Relaxed structures from a DFT study of the Ge vacancy at the Lomer edge dislocation in Ge (Fd-3m)

They can include metastable forms and reference structures, such as a clean host or a free molecule. Learned potentials proposed many of the starting structures, and made any amorphous part.

The defect in the dipole's cell (Ge559, charge +2), relaxed in r2SCAN:
559
Lattice="19.962 -20.1924 -2.0262 19.9653 20.1924 1.9898 0 0 16.0607" pbc="T T T"
Ge 19.96 -18.023 -0.017
Ge 22.099 -16.591 -0.022
Ge 18.046 -16.545 -0.021
Ge 20.487 -12.269 -0.02
Ge 24.499 -12.267 -0.023
Ge 16.588 -12.203 -0.016
Ge 12.64 -12.128 -0.013
Ge 14.642 -10.787 -0.011
Ge 18.561 -10.786 -0.018
Ge 22.498 -10.815 -0.023
Ge 26.568 -10.841 -0.024
Ge 8.645 -6.77 -0.01
Ge 12.642 -6.769 -0.012
Ge 16.516 -6.611 -0.016
Ge 20.398 -6.481 -0.022
Ge 24.433 -6.438 -0.024
Ge 28.561 -6.294 -0.025
Ge 32.658 -6.295 -0.029
Ge 10.643 -5.474 -0.01
Ge 6.778 -5.263 -0.007
Ge 14.51 -5.263 -0.013
Ge 18.356 -5.054 -0.02
Ge 22.341 -5.022 -0.022
Ge 26.406 -4.939 -0.022
Ge 34.812 -4.941 -0.031
Ge 30.61 -4.757 -0.026
Ge 9.397 -1.308 -0.009
Ge 11.891 -1.309 -0.01
Ge 5.635 -0.816 -0.001
Ge 15.654 -0.816 -0.017
Ge 1.598 -0.738 0.003
Ge 19.695 -0.738 -0.018
Ge 23.744 -0.671 -0.016
Ge 37.482 -0.673 -0.028
Ge 27.852 -0.485 -0.001
Ge 33.385 -0.508 -0.019
Ge 31.967 2.842 1.918
Ge 19.666 -19.44 1.989
Ge 22.319 -15.157 1.985
Ge 18.326 -15.134 1.985
Ge 20.375 -13.701 1.983
Ge 24.414 -13.736 1.982
Ge 16.497 -13.574 1.987
Ge 10.644 -9.427 1.987
Ge 14.654 -9.436 1.99
Ge 18.564 -9.391 1.989
Ge 22.502 -9.36 1.984
Ge 26.572 -9.334 1.983
Ge 30.609 -9.326 1.979
Ge 8.631 -8.104 1.996
Ge 12.657 -8.104 1.994
Ge 16.584 -7.987 1.99
Ge 20.492 -7.909 1.986
Ge 24.504 -7.908 1.984
Ge 28.584 -7.815 1.981
Ge 10.643 -4.172 1.997
Ge 6.869 -3.901 2
Ge 14.418 -3.901 1.994
Ge 18.169 -3.635 1.985
Ge 22.161 -3.587 1.983
Ge 26.279 -3.473 1.983
Ge 34.942 -3.474 1.976
Ge 30.611 -3.217 1.98
Ge 8.87 -2.596 1.998
Ge 12.416 -2.598 1.997
Ge 5.189 -2.215 2.005
Ge 16.098 -2.214 1.991
Ge 20.054 -2.15 1.989
Ge 24.08 -2.098 1.986
Ge 37.139 -2.098 1.972
Ge 28.248 -1.939 1.982
Ge 32.972 -1.94 1.977
Ge 8.265 1.976 2.002
Ge 13.024 1.975 1.994
Ge 4.071 2.117 2.006
Ge 17.22 2.117 1.99
Ge 21.296 2.168 1.987
Ge 25.361 2.252 1.988
Ge 35.866 2.251 1.971
Ge 10.642 3.248 1.998
Ge 6.283 3.499 2.001
Ge 15.005 3.498 1.994
Ge 19.155 3.6 1.991
Ge 23.214 3.645 1.991
Ge 27.07 3.974 1.989
Ge 34.158 3.971 1.97
Ge 8.62 7.834 2
Ge 12.672 7.833 1.996
Ge 16.755 7.924 1.992
Ge 20.768 7.922 1.989
Ge 24.665 7.989 1.984
Ge 28.614 8.065 1.973
Ge 10.645 9.343 1.998
Ge 14.684 9.351 1.994
Ge 18.755 9.375 1.993
Ge 22.692 9.406 1.987
Ge 26.612 9.405 1.978
Ge 30.61 9.416 1.979
Ge 24.738 13.581 1.984
Ge 20.856 13.71 1.992
Ge 16.825 13.752 1.995
Ge 22.898 15.137 1.989
Ge 18.913 15.17 1.992
Ge 29.284 2.88 2.067
Ge 30.533 5.173 3.731
Ge 32.457 6.66 3.936
Ge 20.038 -18.032 3.997
Ge 22.143 -16.589 3.993
Ge 18.153 -16.548 3.994
Ge 20.483 -12.271 3.992
Ge 24.497 -12.267 3.99
Ge 16.582 -12.206 3.997
Ge 12.606 -12.144 3.961
Ge 10.641 -10.76 3.998
Ge 14.622 -10.81 3.973
Ge 18.557 -10.789 3.994
Ge 22.495 -10.817 3.99
Ge 26.567 -10.841 3.989
Ge 8.644 -6.771 4.002
Ge 12.64 -6.77 3.999
Ge 16.516 -6.611 3.996
Ge 20.398 -6.481 3.992
Ge 24.432 -6.438 3.99
Ge 28.561 -6.294 3.989
Ge 32.658 -6.295 3.985
Ge 10.643 -5.474 4.005
Ge 6.778 -5.263 4.007
Ge 14.509 -5.264 4.001
Ge 18.356 -5.054 3.994
Ge 22.341 -5.022 3.992
Ge 26.405 -4.939 3.99
Ge 34.812 -4.941 3.982
Ge 30.609 -4.758 3.986
Ge 9.395 -1.308 4.006
Ge 11.889 -1.309 4.005
Ge 5.633 -0.817 4.011
Ge 15.652 -0.816 3.996
Ge 1.597 -0.74 4.013
Ge 19.691 -0.739 3.992
Ge 23.739 -0.674 3.986
Ge 37.479 -0.673 3.975
Ge 27.838 -0.509 3.978
Ge 33.377 -0.497 3.967
Ge 7.861 0.559 4.01
Ge 13.424 0.559 4.001
Ge 3.75 0.696 4.013
Ge 17.537 0.697 3.999
Ge 21.586 0.752 3.997
Ge 25.629 0.834 4.001
Ge 35.591 0.836 3.982
Ge 29.375 1.359 4.022
Ge 31.842 1.381 3.961
Ge 10.643 4.782 4.006
Ge 6.428 4.962 4.008
Ge 14.858 4.96 4.001
Ge 18.927 5.034 3.995
Ge 22.913 5.055 3.991
Ge 26.753 5.3 3.995
Ge 34.433 5.299 3.985
Ge 8.588 6.314 4.006
Ge 12.697 6.312 4.003
Ge 16.832 6.455 3.999
Ge 20.869 6.49 3.995
Ge 24.733 6.621 3.993
Ge 28.682 6.714 3.968
Ge 18.753 10.829 4
Ge 22.69 10.799 3.995
Ge 26.6 10.755 3.981
Ge 14.684 10.856 4.002
Ge 24.67 12.206 3.99
Ge 16.75 12.282 4.001
Ge 20.761 12.282 3.998
Ge 12.67 12.377 4.004
Ge 19.095 16.604 4.001
Ge 23.084 16.556 3.997
Ge 21.201 18.042 3.996
Ge 19.68 -19.44 6.004
Ge 22.333 -15.154 6.001
Ge 18.353 -15.13 6.003
Ge 20.392 -13.695 6.001
Ge 24.423 -13.733 5.999
Ge 16.517 -13.574 6.004
Ge 10.646 -9.424 6.01
Ge 14.643 -9.45 5.989
Ge 18.563 -9.394 6.002
Ge 22.501 -9.362 5.997
Ge 26.571 -9.335 5.997
Ge 30.608 -9.327 5.994
Ge 8.629 -8.104 6.01
Ge 12.659 -8.103 6.008
Ge 16.577 -7.997 5.995
Ge 20.491 -7.91 5.999
Ge 24.503 -7.909 5.997
Ge 28.583 -7.816 5.995
Ge 10.642 -4.174 6.012
Ge 6.868 -3.902 6.014
Ge 14.417 -3.903 6.008
Ge 18.166 -3.637 6
Ge 22.161 -3.585 5.996
Ge 26.279 -3.468 5.992
Ge 34.939 -3.467 5.983
Ge 30.61 -3.219 5.992
Ge 8.87 -2.597 6.013
Ge 12.416 -2.599 6.012
Ge 5.19 -2.214 6.019
Ge 16.096 -2.213 6.006
Ge 20.052 -2.149 6.003
Ge 24.08 -2.092 5.998
Ge 37.137 -2.092 5.983
Ge 28.254 -1.938 5.99
Ge 32.962 -1.933 5.979
Ge 8.273 1.976 6.016
Ge 13.013 1.975 6.008
Ge 4.101 2.115 6.02
Ge 17.186 2.115 6.004
Ge 21.21 2.159 6.002
Ge 25.169 2.231 6.004
Ge 36.042 2.233 5.989
Ge 28.852 2.622 6.036
Ge 32.353 2.633 5.993
Ge 10.642 3.246 6.013
Ge 6.298 3.5 6.016
Ge 14.986 3.498 6.009
Ge 19.105 3.602 6.006
Ge 23.093 3.643 6.005
Ge 26.846 3.918 5.995
Ge 34.363 3.921 5.983
Ge 30.594 4.237 5.953
Ge 8.618 7.833 6.014
Ge 12.671 7.833 6.011
Ge 16.754 7.923 6.006
Ge 20.768 7.919 6.002
Ge 24.664 7.984 6.001
Ge 28.628 8.075 5.976
Ge 10.645 9.342 6.012
Ge 14.684 9.35 6.008
Ge 18.756 9.373 6.006
Ge 22.692 9.405 6.003
Ge 26.61 9.399 5.978
Ge 24.737 13.581 5.997
Ge 20.856 13.71 6.007
Ge 16.824 13.752 6.009
Ge 22.897 15.137 6.003
Ge 18.913 15.17 6.006
Ge 20.048 -18.032 8.012
Ge 22.151 -16.588 8.008
Ge 18.166 -16.547 8.009
Ge 20.493 -12.267 8.01
Ge 24.502 -12.265 8.007
Ge 16.596 -12.206 8.013
Ge 12.659 -12.083 8.016
Ge 10.645 -10.761 8.019
Ge 14.664 -10.766 8.015
Ge 18.566 -10.786 8.011
Ge 22.501 -10.812 8.008
Ge 26.569 -10.839 8.006
Ge 8.644 -6.774 8.019
Ge 12.642 -6.773 8.018
Ge 16.507 -6.625 8.01
Ge 20.397 -6.482 8.006
Ge 24.431 -6.437 8.003
Ge 28.56 -6.296 8.003
Ge 32.659 -6.296 7.999
Ge 10.643 -5.477 8.019
Ge 6.778 -5.264 8.021
Ge 14.51 -5.264 8.016
Ge 18.35 -5.063 8.008
Ge 22.34 -5.02 8.006
Ge 26.406 -4.937 8.003
Ge 34.81 -4.938 7.992
Ge 30.609 -4.761 7.999
Ge 9.397 -1.309 8.021
Ge 11.89 -1.31 8.019
Ge 5.639 -0.818 8.027
Ge 15.647 -0.817 8.012
Ge 1.606 -0.742 8.03
Ge 19.683 -0.743 8.01
Ge 23.729 -0.681 8.008
Ge 37.489 -0.68 7.995
Ge 27.833 -0.543 8.008
Ge 33.385 -0.539 7.998
Ge 7.865 0.56 8.024
Ge 13.421 0.56 8.016
Ge 3.759 0.697 8.028
Ge 17.528 0.697 8.013
Ge 21.572 0.752 8.011
Ge 25.609 0.833 8.011
Ge 35.61 0.834 7.995
Ge 29.362 1.322 8.029
Ge 31.854 1.326 7.994
Ge 10.644 4.782 8.02
Ge 6.434 4.963 8.024
Ge 14.854 4.961 8.017
Ge 18.917 5.037 8.012
Ge 22.896 5.06 8.011
Ge 26.741 5.273 8.003
Ge 34.474 5.276 7.995
Ge 30.607 5.481 8.006
Ge 8.591 6.315 8.022
Ge 12.695 6.314 8.019
Ge 16.826 6.457 8.016
Ge 20.859 6.495 8.014
Ge 24.733 6.616 8.011
Ge 28.613 6.775 8.001
Ge 32.597 6.776 7.994
Ge 18.753 10.828 8.015
Ge 22.689 10.798 8.01
Ge 26.602 10.751 7.99
Ge 14.683 10.856 8.017
Ge 24.67 12.202 8
Ge 16.75 12.282 8.015
Ge 20.761 12.282 8.013
Ge 12.67 12.376 8.017
Ge 19.094 16.607 8.013
Ge 23.086 16.554 8.013
Ge 21.201 18.043 8.011
Ge 19.682 -19.44 10.017
Ge 22.336 -15.154 10.018
Ge 18.358 -15.13 10.019
Ge 20.395 -13.695 10.017
Ge 24.425 -13.733 10.014
Ge 16.522 -13.576 10.02
Ge 10.642 -9.423 10.027
Ge 14.651 -9.44 10.037
Ge 18.565 -9.393 10.02
Ge 22.503 -9.358 10.016
Ge 26.572 -9.334 10.014
Ge 30.609 -9.325 10.01
Ge 8.628 -8.103 10.03
Ge 12.66 -8.102 10.028
Ge 16.584 -7.988 10.028
Ge 20.493 -7.906 10.018
Ge 24.506 -7.902 10.017
Ge 28.583 -7.814 10.013
Ge 10.644 -4.174 10.027
Ge 6.871 -3.904 10.03
Ge 14.418 -3.903 10.024
Ge 18.164 -3.64 10.014
Ge 22.157 -3.589 10.015
Ge 26.273 -3.481 10.015
Ge 34.948 -3.482 10.006
Ge 30.611 -3.23 10.01
Ge 8.871 -2.598 10.027
Ge 12.417 -2.599 10.026
Ge 5.192 -2.215 10.034
Ge 16.096 -2.214 10.02
Ge 20.049 -2.153 10.017
Ge 24.075 -2.099 10.017
Ge 37.143 -2.099 10.002
Ge 28.245 -1.959 10.016
Ge 32.974 -1.959 10.005
Ge 8.276 1.975 10.032
Ge 13.012 1.975 10.024
Ge 4.107 2.115 10.036
Ge 17.183 2.114 10.02
Ge 21.206 2.159 10.017
Ge 25.164 2.229 10.017
Ge 36.057 2.23 10.003
Ge 28.836 2.611 10.028
Ge 32.384 2.61 9.998
Ge 10.643 3.247 10.028
Ge 6.303 3.5 10.031
Ge 14.985 3.498 10.025
Ge 19.102 3.603 10.022
Ge 23.09 3.644 10.021
Ge 26.839 3.921 10.017
Ge 34.381 3.92 10.004
Ge 30.61 4.18 10.009
Ge 8.62 7.835 10.03
Ge 12.671 7.834 10.027
Ge 16.752 7.925 10.024
Ge 20.761 7.924 10.021
Ge 24.658 7.986 10.016
Ge 28.596 8.11 10.01
Ge 10.645 9.344 10.029
Ge 14.682 9.352 10.025
Ge 18.751 9.378 10.024
Ge 22.687 9.407 10.02
Ge 26.589 9.427 10.012
Ge 24.745 13.569 10.016
Ge 20.856 13.709 10.021
Ge 16.824 13.754 10.021
Ge 22.903 15.129 10.018
Ge 18.914 15.172 10.02
Ge 20.044 -18.033 12.027
Ge 22.148 -16.589 12.024
Ge 18.162 -16.549 12.025
Ge 20.487 -12.27 12.027
Ge 24.499 -12.267 12.024
Ge 16.589 -12.207 12.029
Ge 10.649 -10.758 12.038
Ge 14.644 -10.791 12.049
Ge 18.561 -10.786 12.028
Ge 22.498 -10.815 12.024
Ge 26.568 -10.84 12.022
Ge 8.646 -6.772 12.039
Ge 12.642 -6.77 12.037
Ge 16.516 -6.61 12.033
Ge 20.399 -6.479 12.025
Ge 24.434 -6.434 12.027
Ge 28.561 -6.294 12.022
Ge 32.659 -6.295 12.018
Ge 10.643 -5.474 12.035
Ge 6.778 -5.263 12.038
Ge 14.51 -5.263 12.032
Ge 18.356 -5.053 12.028
Ge 22.342 -5.018 12.027
Ge 26.409 -4.933 12.031
Ge 34.811 -4.937 12.018
Ge 30.609 -4.76 12.022
Ge 9.398 -1.31 12.035
Ge 11.891 -1.311 12.034
Ge 5.639 -0.819 12.043
Ge 15.648 -0.818 12.028
Ge 1.607 -0.744 12.045
Ge 19.684 -0.744 12.024
Ge 23.732 -0.681 12.024
Ge 37.491 -0.681 12.011
Ge 27.838 -0.538 12.024
Ge 33.388 -0.54 12.013
Ge 7.866 0.559 12.04
Ge 13.421 0.559 12.031
Ge 3.76 0.697 12.042
Ge 17.53 0.697 12.028
Ge 21.574 0.751 12.025
Ge 25.613 0.834 12.025
Ge 35.613 0.834 12.009
Ge 29.366 1.329 12.035
Ge 31.858 1.325 12.001
Ge 10.645 4.782 12.036
Ge 6.436 4.963 12.04
Ge 14.856 4.961 12.033
Ge 18.92 5.037 12.029
Ge 22.902 5.06 12.027
Ge 26.747 5.277 12.025
Ge 34.479 5.274 12.016
Ge 30.614 5.482 12.011
Ge 8.593 6.315 12.038
Ge 12.697 6.314 12.034
Ge 16.829 6.457 12.032
Ge 20.863 6.495 12.03
Ge 24.738 6.618 12.026
Ge 28.624 6.778 12.021
Ge 32.608 6.776 12.015
Ge 26.606 10.746 12.035
Ge 18.752 10.832 12.033
Ge 22.689 10.8 12.028
Ge 14.684 10.858 12.033
Ge 24.673 12.199 12.032
Ge 16.748 12.287 12.032
Ge 20.76 12.284 12.03
Ge 12.67 12.378 12.035
Ge 19.098 16.603 12.03
Ge 23.089 16.553 12.026
Ge 21.205 18.04 12.024
Ge 12.627 -12.117 12.05
Ge 19.668 -19.439 14.033
Ge 22.326 -15.157 14.035
Ge 18.341 -15.135 14.038
Ge 20.385 -13.7 14.035
Ge 24.419 -13.736 14.031
Ge 16.518 -13.573 14.037
Ge 10.644 -9.428 14.05
Ge 14.653 -9.437 14.046
Ge 18.563 -9.393 14.035
Ge 22.501 -9.36 14.031
Ge 26.572 -9.335 14.029
Ge 30.609 -9.326 14.026
Ge 8.631 -8.104 14.045
Ge 12.657 -8.103 14.043
Ge 16.584 -7.987 14.039
Ge 20.492 -7.909 14.033
Ge 24.504 -7.908 14.031
Ge 28.584 -7.815 14.028
Ge 10.644 -4.173 14.043
Ge 6.87 -3.901 14.046
Ge 14.42 -3.901 14.041
Ge 18.171 -3.633 14.034
Ge 22.164 -3.583 14.034
Ge 26.285 -3.461 14.041
Ge 34.942 -3.469 14.029
Ge 30.613 -3.217 14.029
Ge 8.871 -2.597 14.044
Ge 12.417 -2.598 14.043
Ge 16.099 -2.212 14.036
Ge 20.055 -2.146 14.036
Ge 24.083 -2.09 14.037
Ge 37.138 -2.092 14.022
Ge 28.261 -1.926 14.046
Ge 32.965 -1.938 14.03
Ge 8.275 1.975 14.047
Ge 13.015 1.974 14.039
Ge 17.189 2.114 14.035
Ge 21.216 2.159 14.031
Ge 25.181 2.233 14.03
Ge 36.051 2.233 14.016
Ge 28.869 2.641 14.035
Ge 32.365 2.631 13.992
Ge 10.644 3.246 14.044
Ge 6.301 3.499 14.047
Ge 14.989 3.497 14.04
Ge 19.11 3.601 14.037
Ge 23.103 3.642 14.036
Ge 26.857 3.925 14.038
Ge 34.374 3.92 14.026
Ge 8.62 7.834 14.046
Ge 12.673 7.833 14.042
Ge 16.757 7.924 14.04
Ge 20.771 7.921 14.038
Ge 24.67 7.987 14.033
Ge 10.646 9.343 14.044
Ge 14.685 9.351 14.041
Ge 18.758 9.374 14.04
Ge 22.696 9.405 14.036
Ge 24.737 13.582 14.033
Ge 20.855 13.712 14.039
Ge 16.824 13.755 14.043
Ge 22.897 15.139 14.035
Ge 18.913 15.173 14.039
Ge 5.19 -2.213 14.05
Ge 4.104 2.115 14.051
Ge 30.623 4.25 14.07
Ge 28.643 8.057 14.06
Ge 26.628 9.388 14.05
Ge 13.426 0.559 16.047
Ge 17.539 0.697 16.044
Ge 21.59 0.753 16.041
Ge 25.634 0.837 16.039
Ge 35.595 0.835 16.019
Ge 31.847 1.36 16.002
Ge 14.862 4.96 16.048
Ge 18.934 5.034 16.045
Ge 22.929 5.056 16.045
Ge 26.789 5.303 16.035
Ge 34.461 5.302 16.025
Ge 12.7 6.313 16.05
Ge 16.837 6.455 16.048
Ge 20.88 6.49 16.047
Ge 24.758 6.618 16.043
Ge 32.526 6.711 16.044
Ge 18.753 10.83 16.047
Ge 22.689 10.801 16.041
Ge 26.599 10.756 16.038
Ge 14.684 10.857 16.048
Ge 24.669 12.206 16.039
Ge 16.75 12.283 16.048
Ge 20.76 12.283 16.044
Ge 19.095 16.608 16.05
Ge 23.085 16.558 16.045
Ge 21.201 18.046 16.044
Ge 7.862 0.559 16.054
Ge 3.752 0.697 16.058
Ge 29.38 1.403 16.078
Ge 10.646 4.783 16.05
Ge 6.432 4.962 16.055
Ge 8.591 6.314 16.054
Ge 28.762 6.67 16.068
Ge 12.67 12.376 16.05
Ge 30.674 5.174 16.298
